Relaxed structures: amorphous Si54B21Sr15Ti10 oxide

A learned potential made each cell by melting and quenching, and DFT then relaxed it at 0 K.

A cell of the glass, with its volume free (B8O65Si20Sr5Ti4), relaxed in r2SCAN+rVV10:
102
Lattice="11.178 0 0 0 11.178 0 0 0 11.178" pbc="T T T"
O 2.225 3.025 0.203
O 8.885 7.37 0.211
O 5.593 3.752 0.28
O 0.584 8.163 0.279
Si 8.817 3.604 0.483
O 0.33 10.932 0.617
O 0.001 5.929 0.705
O 2.738 9.674 0.679
Si 4.964 5.079 0.887
B 0.858 6.942 0.91
Si 3.208 1.981 0.986
Si 1.206 9.514 0.955
O 10.167 2.942 1.197
O 6.375 1.148 1.421
O 7.189 8.861 1.406
B 0.696 0.675 1.603
O 1.981 1.075 1.671
O 8.083 4.348 1.71
O 3.583 4.765 1.676
Si 8.491 7.993 1.672
Sr 4.813 8.658 1.659
O 1.941 6.85 1.756
O 5.948 5.82 1.98
O 9.784 8.848 2.184
O 4.108 2.101 2.37
O 11.032 1.03 2.628
Si 7.376 5.453 2.638
Si 2.571 5.591 2.594
O 0.856 9.463 2.598
Si 5.351 0.983 2.655
Si 10.128 2.395 2.74
O 8.318 6.76 2.735
O 4.638 10.741 2.829
B 10.751 9.175 3.062
O 8.66 2.019 3.249
O 1.452 4.613 3.195
O 10.686 3.472 3.801
O 3.475 6.247 3.752
B 0.273 4.601 3.879
Sr 2.484 11.143 3.914
O 6.222 1.38 3.993
O 7.123 4.929 4.133
O 5.398 7.941 4.274
O 10.549 9.258 4.403
Si 7.702 1.681 4.515
O 11.053 5.704 4.594
O 7.918 8.841 4.601
Si 3.996 7.274 4.844
O 2.908 8.483 4.952
O 8.489 0.491 5.3
Si 6.473 8.668 5.289
B 9.956 5.943 5.399
Si 9.354 8.722 5.363
O 7.608 2.855 5.636
Si 7.614 4.461 5.602
O 3.753 0.53 5.676
O 9.145 4.936 5.83
O 9.674 7.216 5.785
O 5.883 10.055 5.808
O 4.361 6.531 6.245
O 1.167 10.574 6.169
O 6.677 7.685 6.573
Ti 2.112 8.967 6.56
Si 4.607 10.757 6.554
O 6.587 5.058 6.698
O 9.276 9.657 6.697
Si 8.998 0.094 6.776
O 1.366 2.073 6.939
Si 5.788 6.409 7.064
O 1.402 7.519 7.188
Si 0.856 0.546 7.294
O 10.369 0.803 7.287
O 3.688 9.567 7.316
O 1.751 4.416 7.355
B 1.5 3.158 7.785
O 5.233 0.298 7.864
O 7.898 0.493 7.882
Ti 1.825 5.968 8.453
Si 6.51 0.906 8.636
O 5.559 6.531 8.644
O 1.276 0.039 8.744
O 9.56 7.641 8.916
O 6.248 2.416 9.065
O 3.04 7.248 9.149
B 9.847 8.855 9.108
O 1.329 2.885 9.179
O 0.243 5.97 9.216
O 9.78 10.04 9.519
Si 4.525 7.205 9.737
Sr 3.522 10.583 9.705
O 2.593 4.809 9.822
Sr 10.447 1.174 9.913
O 6.521 0.177 10.089
B 2.087 3.619 10.136
O 5.03 8.664 10.186
Sr 7.342 9.118 10.183
Ti 10.06 6.242 10.413
O 9.24 4.64 10.482
O 4.172 1.368 11.031
Ti 6.163 2.012 10.976
O 8.115 2.347 10.982
O 4.674 6.325 11.091

A cell of the glass, with its volume free (B8O64Si20Sr6Ti3), relaxed in r2SCAN+rVV10:
101
Lattice="11.2822 0 0 0 11.2822 0 0 0 11.2822" pbc="T T T"
O 10.388 6.106 0.079
Ti 7.057 8.54 0.293
B 9.63 7.184 0.41
O 7.852 10.211 0.425
O 0.404 1.653 0.593
Sr 5.02 4.499 0.658
O 9.998 3.611 0.802
O 2.244 3.969 0.942
O 5.763 6.871 0.936
O 9.215 1.012 1.045
O 6.515 0.944 1.179
O 4.121 2.08 1.331
O 2.989 9.701 1.283
O 10.078 8.07 1.352
Si 7.946 0.116 1.583
Si 10.282 2.193 1.563
Ti 2.225 2.362 1.954
B 5.589 7.671 2.002
O 6.396 8.79 2.033
Si 5.252 1.277 2.158
O 2.142 0.646 2.589
O 0.389 2.645 2.625
Si 3.069 10.606 2.557
O 4.617 11.182 2.788
Si 10.46 7.958 2.907
O 3.69 5.482 3.029
O 9.472 2.318 3.116
O 4.709 7.614 3.072
O 0.664 8.57 3.102
O 7.826 11.035 3.11
B 2.57 4.655 3.236
O 1.342 5.204 3.22
O 5.738 2.182 3.427
O 2.782 3.316 3.397
O 10.375 6.412 3.397
B 3.658 6.81 3.4
O 9.455 8.826 3.803
Si 10.828 2.62 4.035
O 2.655 7.327 4.149
O 2.737 9.914 4.06
Si 0.113 5.474 4.233
Si 1.719 8.644 4.312
Sr 5.911 9.643 4.359
O 10.7 4.092 4.686
Sr 8.585 0.944 4.999
Si 5.619 1.915 5.037
O 11.109 1.46 5.058
O 7.318 8.006 5.198
Si 8.789 8.496 5.257
O 6.135 0.493 5.487
O 0.708 6.19 5.527
O 4.108 2.256 5.565
O 6.7 3.019 5.682
O 0.917 8.974 5.714
O 8.844 10.027 6.023
Sr 1.873 0.328 6.072
O 9.888 7.645 6.115
O 2.694 4.464 6.169
O 3.359 7.44 6.611
Si 3.607 3.29 6.743
Ti 2.059 6.158 6.809
Si 11.193 8.246 6.887
O 7.083 5.352 6.992
Si 6.538 3.819 7.078
O 4.965 3.827 7.471
O 5.282 8.944 7.576
Si 9.137 10.218 7.62
Si 3.682 8.561 7.734
O 0.444 0.546 7.777
O 2.833 2.267 7.767
O 0.823 7.285 7.779
O 2.865 9.91 7.78
O 10.45 9.318 7.926
O 9.348 0.49 8.054
B 7.093 6.086 8.151
O 7.324 7.412 8.164
O 7.372 3.083 8.293
O 7.706 9.934 8.381
B 10.687 0.854 8.466
O 2.634 5.636 8.515
Si 6.568 8.773 8.53
O 3.483 7.787 9.241
Si 3.141 1.98 9.361
O 6.869 5.44 9.355
B 2.987 6.517 9.475
O 4.378 1.009 9.617
O 10.702 1.435 9.747
Si 7.633 4.018 9.67
O 9.227 4.324 9.72
Sr 6.816 0.925 9.916
O 3.233 3.489 9.996
O 1.84 1.25 10.088
O 6.04 8.949 10.067
O 0.582 4.326 10.217
Sr 3.036 10.194 10.274
B 0.527 1.467 10.532
Si 2.122 4.481 10.708
O 2.836 5.989 10.761
O 6.902 3.279 10.859
Si 10.365 4.572 10.851
O 8.417 7.43 11.114

A cell of the glass, with its volume free (B8O65Si20Sr5Ti4), relaxed in r2SCAN+rVV10:
102
Lattice="11.39 0 0 0 11.39 0 0 0 11.39" pbc="T T T"
Si 3.179 5.413 0.049
Si 3.667 0.932 0.081
Si 4.535 9.477 0.108
O 4.729 2.135 0.213
O 11.009 7.075 0.298
B 0.572 10.465 0.398
O 3.168 8.749 0.528
O 11.174 0.188 0.649
Si 10.794 5.489 0.6
O 0.621 9.292 0.997
Sr 6.742 5.335 1.132
O 9.403 5.302 1.409
O 5.547 9.507 1.369
O 3.049 0.631 1.538
O 0.528 4.792 1.494
O 3.082 4.839 1.56
Si 1.762 4.812 2.538
Si 5.414 9.17 2.943
Si 9.257 5.717 3.03
O 7.773 6.29 3.043
Ti 3.647 0.427 3.253
O 5.61 4.537 3.33
O 5.184 7.61 3.303
O 1.705 3.409 3.35
O 1.689 6.099 3.518
O 10.485 6.666 3.455
O 4.147 10.047 3.533
O 4.881 1.666 3.585
O 6.762 9.73 3.636
O 9.354 4.324 3.875
O 2.235 0.943 4.228
Ti 5.781 3.108 4.352
Ti 6.19 6.295 4.425
Si 1.498 2.353 4.537
O 7.516 2.478 4.476
Si 0.36 6.566 4.522
O 9.155 9.562 4.639
O 11.369 1.96 4.912
Si 7.584 9.146 4.887
Si 8.386 3.756 5.022
Sr 3.237 7.947 5.083
O 7.289 7.613 5.195
O 0.783 7.976 5.155
O 10.879 11.041 5.318
O 7.16 4.765 5.379
O 0.157 5.388 5.564
B 9.905 10.111 5.613
B 10.904 0.96 5.729
O 4.969 6.24 5.667
O 2.201 2.941 5.904
O 4.889 3.137 6.085
O 7.184 9.947 6.268
O 9.187 3.424 6.385
O 2.981 9.983 6.494
Si 3.554 2.506 6.726
O 3.673 0.91 6.895
O 10.457 1.271 6.984
O 9.679 9.777 6.966
B 2.927 11.134 7.114
Sr 0.798 8.95 7.418
Sr 1.012 4.833 7.537
Sr 6.125 5.021 7.504
O 2.295 6.893 7.467
Si 9.629 2.517 7.614
Si 8.114 9.639 7.553
O 3.151 3.33 8.123
O 1.916 11.286 8.125
O 8.429 5.577 8.176
O 7.864 8.2 8.19
O 8.377 1.944 8.437
B 3.01 7.337 8.507
O 10.556 3.363 8.687
O 7.814 10.742 8.658
O 4.293 6.733 8.754
Si 8.156 6.844 9.042
B 3.786 3.622 9.314
O 2.563 8.35 9.319
Si 7.896 0.743 9.422
O 5.136 3.389 9.38
O 0.01 0.884 9.54
Si 1.532 0.346 9.604
O 11.307 8.3 9.747
O 6.705 6.496 9.835
O 6.453 1.176 9.947
Si 5.218 7.073 10.046
B 10.524 3.6 10.066
O 2.557 1.378 10.334
O 3.069 4.255 10.282
O 9.152 7.263 10.257
O 5.311 8.631 10.35
O 10.781 4.873 10.462
B 10.452 7.591 10.503
O 8.964 0.516 10.621
Si 5.956 2.573 10.616
O 1.42 10.466 10.628
Si 10.455 1.045 10.867
O 4.328 10.961 10.902
O 10.383 2.658 11.041
Ti 1.602 8.261 11.022
O 2.016 6.445 11.096
O 7.064 3.463 11.242
O 4.653 6.146 11.297

A cell of the glass, with its volume free (B8O66Si20Sr6Ti4), relaxed in r2SCAN+rVV10:
104
Lattice="11.344 0 0 0 11.344 0 0 0 11.344" pbc="T T T"
Si 5.439 6.455 0.121
O 5.337 8.081 0.136
O 0.96 8.9 0.146
Ti 8.369 6.55 0.196
O 4.452 0.85 0.509
O 4.061 5.83 0.563
O 6.555 9.979 0.727
O 7.011 1.645 0.754
Si 10.246 3.382 0.801
Si 1.96 3.924 0.911
O 6.813 5.94 0.856
O 0.473 3.286 1.138
Ti 8.48 0.6 1.156
Sr 3.149 9.514 1.259
O 9.651 1.99 1.359
O 9.448 4.646 1.43
O 9.585 6.952 1.514
O 2.926 2.865 1.623
O 1.946 5.372 1.572
Si 3.647 1.443 1.821
B 3.315 6.06 1.855
O 3.063 7.372 2.212
O 2.585 0.378 2.27
B 9.72 5.764 2.28
Sr 0.646 7.527 2.321
Si 6.401 9.898 2.327
O 9.738 10.976 2.407
Sr 0.357 1.059 2.789
O 4.073 5.208 2.831
O 7.518 11.062 2.791
O 4.838 1.853 2.857
O 4.97 10.423 2.937
O 6.824 8.549 3.058
B 8.802 10.51 3.254
O 1.182 9.594 3.375
O 10.094 5.766 3.522
B 4.787 2.038 4.184
O 0.093 3.017 4.16
Si 3.857 4.733 4.313
O 8.849 9.689 4.296
Si 4.73 10.683 4.571
O 2.296 4.598 4.682
O 4.634 3.28 4.765
Si 1.615 10.094 4.802
Ti 7.32 8.72 4.894
O 4.963 0.941 5.021
O 3.234 10.315 4.964
O 0.908 0.236 5.092
Si 1.046 3.71 5.211
O 7.102 6.883 5.189
O 5.877 9.793 5.265
Sr 9.024 4.697 5.435
O 4.553 5.762 5.359
Si 5.927 6.169 6.076
O 1.106 9.195 6.058
O 1.762 2.54 6.153
O 0.144 4.646 6.214
Si 0.887 1.202 6.41
O 8.136 2.212 6.482
O 7.996 9.006 6.689
O 10.732 1.622 6.812
O 6.672 4.971 6.835
Sr 5.874 2.666 7.076
O 9.792 6.366 7.095
O 5.46 7.363 7.144
O 1.178 6.83 7.151
O 3.291 8.424 7.162
Si 11.28 5.829 7.329
Si 1.657 8.352 7.31
Si 9.34 2.1 7.513
O 1.629 0.346 7.581
B 8.053 9.988 7.596
B 4.174 7.537 7.654
O 7.064 10.949 7.718
O 9.393 3.644 8.112
O 4.495 10.918 8.186
Sr 7.856 7.147 8.304
O 9.037 9.887 8.572
O 3.782 6.729 8.679
O 1.161 8.891 8.744
Ti 2.942 0.3 8.784
O 9.251 1.138 8.824
O 4.219 4.432 8.786
O 0.001 5.186 8.852
Si 5.954 10.842 8.899
O 3.436 2.017 9.063
B 4.578 5.718 9.122
Si 9.966 4.505 9.365
Si 9.595 11.084 9.543
O 6.087 0.895 9.739
O 6.179 9.495 9.726
Si 3.741 3.359 9.919
O 5.693 5.979 9.875
O 11.134 10.794 9.873
O 8.95 5.655 9.963
Si 0.997 9.717 10.141
O 2.362 10.697 10.212
O 10.162 3.433 10.546
O 2.411 3.838 10.681
O 5.099 3.083 10.794
O 7.696 8.076 10.882
B 6.438 8.923 11.044
O 8.829 11.119 10.974
Si 5.715 1.615 11.154

A cell of the glass, with its volume free (B8O64Si20Sr6Ti3), relaxed in r2SCAN+rVV10:
101
Lattice="11.0419 0 0 0 11.0419 0 0 0 11.0419" pbc="T T T"
O 10.07 7.077 0.086
Si 7.258 10.472 0.136
O 6.092 9.327 0.428
O 8.675 9.574 0.424
Si 7.215 4.104 0.47
O 5.783 4.846 0.577
O 8.304 5.223 0.825
O 10.858 4.899 0.894
Si 0.36 3.385 1.296
Si 9.657 5.983 1.27
Sr 1.708 0.438 1.371
Si 6.546 1.388 1.535
O 7.212 2.892 1.54
O 0.071 9.23 1.645
O 4.023 10.947 1.707
O 7.498 0.101 1.86
O 10.254 2.395 1.998
O 1.64 3.43 2.206
O 6.348 7.429 2.495
O 5.384 1.575 2.706
O 9.416 6.672 2.697
O 1.662 7.26 2.736
B 4.331 0.592 2.787
Si 0.893 8.623 2.938
B 6.802 6.407 3.023
Sr 8.311 9.179 3.101
Sr 4.243 8.591 3.198
O 2.046 9.773 3.226
O 9.662 4.388 3.345
Si 9.75 2.79 3.506
O 7.291 5.392 3.623
O 1.293 0.823 3.865
O 8.335 2.099 3.947
O 3.681 0.415 3.996
Sr 1.848 5.247 3.972
O 10.824 8.66 4.171
B 2.322 10.869 4.188
Si 9.086 5.684 4.255
B 1.116 2.006 4.515
O 6.145 9.516 4.459
B 8.077 0.898 4.639
O 10.856 2.467 4.639
Sr 6.104 3.241 4.611
O 8.948 10.967 4.83
O 8.623 7.247 4.943
O 10.692 6.116 5.031
O 3.673 7.118 5.046
O 2.101 2.727 5.096
O 6.79 0.904 5.206
Si 10.188 7.66 5.285
O 8.567 4.539 5.481
O 2.192 10.348 5.526
O 3.947 4.64 5.64
Si 6.107 10.495 5.694
Si 4.16 6.181 6.221
O 4.898 2.364 6.488
Ti 3.336 2.993 6.488
O 4.681 10.578 6.475
O 5.743 6.384 6.667
O 10.269 8.54 6.661
B 8.399 4.428 6.795
Si 3.123 10.561 6.796
O 7.074 10.126 6.995
Sr 9.47 0.025 7.215
O 2.641 1.015 7.436
O 8.505 3.188 7.447
O 8.047 5.464 7.595
O 3.303 6.239 7.635
Si 6.828 6.474 7.865
O 2.553 3.719 8.013
B 10.177 8.239 8.033
O 2.697 9.514 7.975
O 7.563 7.901 8.083
O 10.411 6.943 8.384
Si 6.868 9.339 8.411
O 0.541 1.416 8.529
B 1.844 0.987 8.56
Si 2.805 5.134 8.725
O 5.397 8.877 8.941
O 9.914 9.244 8.885
Si 8.744 3.31 9.071
O 6.197 6.021 9.273
O 9.92 4.374 9.361
O 9.306 1.832 9.493
O 1.508 5.674 9.527
O 7.486 10.356 9.48
Si 2.359 9.69 9.561
O 2.248 0.319 9.695
Ti 10.813 5.896 9.759
O 3.9 4.906 9.888
Si 10.803 1.486 10.008
O 7.458 3.582 9.994
O 1.08 8.932 10.102
Si 5.132 5.749 10.443
Si 4.97 8.709 10.513
O 3.528 9.391 10.611
O 10.77 0.107 10.801
O 0.567 2.571 10.909
Ti 10.394 9.265 10.93
O 6.376 0.905 11.028
O 4.698 7.19 11.018

A cell of the glass, with its volume free (B8O65Si20Sr5Ti4), relaxed in r2SCAN+rVV10:
102
Lattice="11.2169 0 0 0 11.2169 0 0 0 11.2169" pbc="T T T"
O 3.28 4.593 0.207
Si 4.843 7.565 0.328
Sr 1.357 9.725 0.268
O 6.646 4.134 0.58
O 3.229 7.381 0.591
Si 2.497 5.908 0.711
O 5.512 6.186 0.756
B 9.518 9.086 0.771
O 8.275 8.381 0.942
O 5.55 8.773 1.144
Si 6.601 0.773 1.184
Sr 2.38 2.022 1.152
O 7.588 2.026 1.418
Sr 9.904 6.123 1.449
O 3.133 10.649 1.592
O 7.279 10.624 1.736
O 10.431 8.69 1.802
Si 7.022 9.023 1.78
O 5.183 0.963 1.938
O 0.726 3.417 2.247
Sr 9.978 1.869 2.267
O 2.082 5.725 2.252
O 0.427 11.172 2.311
Ti 7.182 4.002 2.429
O 8.91 4.079 2.465
Si 4.043 0.046 2.7
O 6.89 5.752 2.975
Si 1.205 4.662 3.117
Ti 10.835 9.933 3.195
O 7.042 8.409 3.273
O 3.154 1.281 3.468
O 11.136 5.593 3.538
O 6.384 3.042 3.784
Si 7.348 6.954 3.921
O 4.67 10.388 3.938
O 8.994 6.888 4.01
O 9.514 10.933 3.994
O 0.589 8.864 4.314
O 2.034 4.279 4.449
B 2.772 1.229 4.777
Si 10.181 6.075 4.765
O 7.388 0.88 4.981
O 9.655 2.137 4.972
Si 6.603 2.295 5.19
Si 8.98 0.578 5.3
B 4.393 10.663 5.25
O 1.965 2.107 5.425
O 6.663 6.829 5.366
B 1.698 3.441 5.474
O 9.601 4.797 5.524
B 0.464 8.27 5.535
O 3.231 0.197 5.567
O 11.017 7.063 5.714
O 5.187 2.079 5.95
Si 9.183 3.321 6.017
O 7.578 3.22 6.145
O 5.152 10.504 6.353
O 1.042 3.948 6.556
O 0.979 8.873 6.63
O 9.364 0.089 6.731
Si 6.71 6.757 6.966
Ti 4.675 0.878 7.257
O 8.258 6.922 7.448
O 9.907 3.097 7.452
O 6.178 5.323 7.482
O 5.849 7.993 7.58
Si 0.227 3.388 7.852
Si 0.515 8.603 8.168
O 10.074 8.686 8.208
O 3.208 0.749 8.349
O 6.067 0.97 8.424
O 0.846 1.986 8.371
O 4.499 3.423 8.358
Si 5.937 4.163 8.568
O 0.898 7.08 8.562
Si 8.855 7.776 8.697
Sr 10.179 0.107 9.022
O 0.25 4.526 8.994
O 2.738 5.297 9.032
Si 6.036 8.67 9.046
O 7.223 3.351 9.091
O 1.032 9.721 9.13
Si 2.104 1.449 9.298
O 7.65 8.685 9.3
Si 1.223 5.759 9.367
O 5.595 10.166 9.466
B 6.037 0.234 9.561
Si 3.659 4.146 9.752
O 9.4 6.697 9.816
O 2.824 2.742 10.019
O 5.243 4.827 9.981
O 5.041 7.801 9.971
B 8.535 5.693 10.253
O 7.218 5.981 10.308
O 1.457 0.725 10.56
O 9.346 1.866 10.639
Ti 8.046 2.968 10.734
O 6.407 0.816 10.761
O 9.103 4.585 10.804
O 1.114 6.06 11.01
O 9.875 9.895 11.035
B 6.174 5.303 11.101
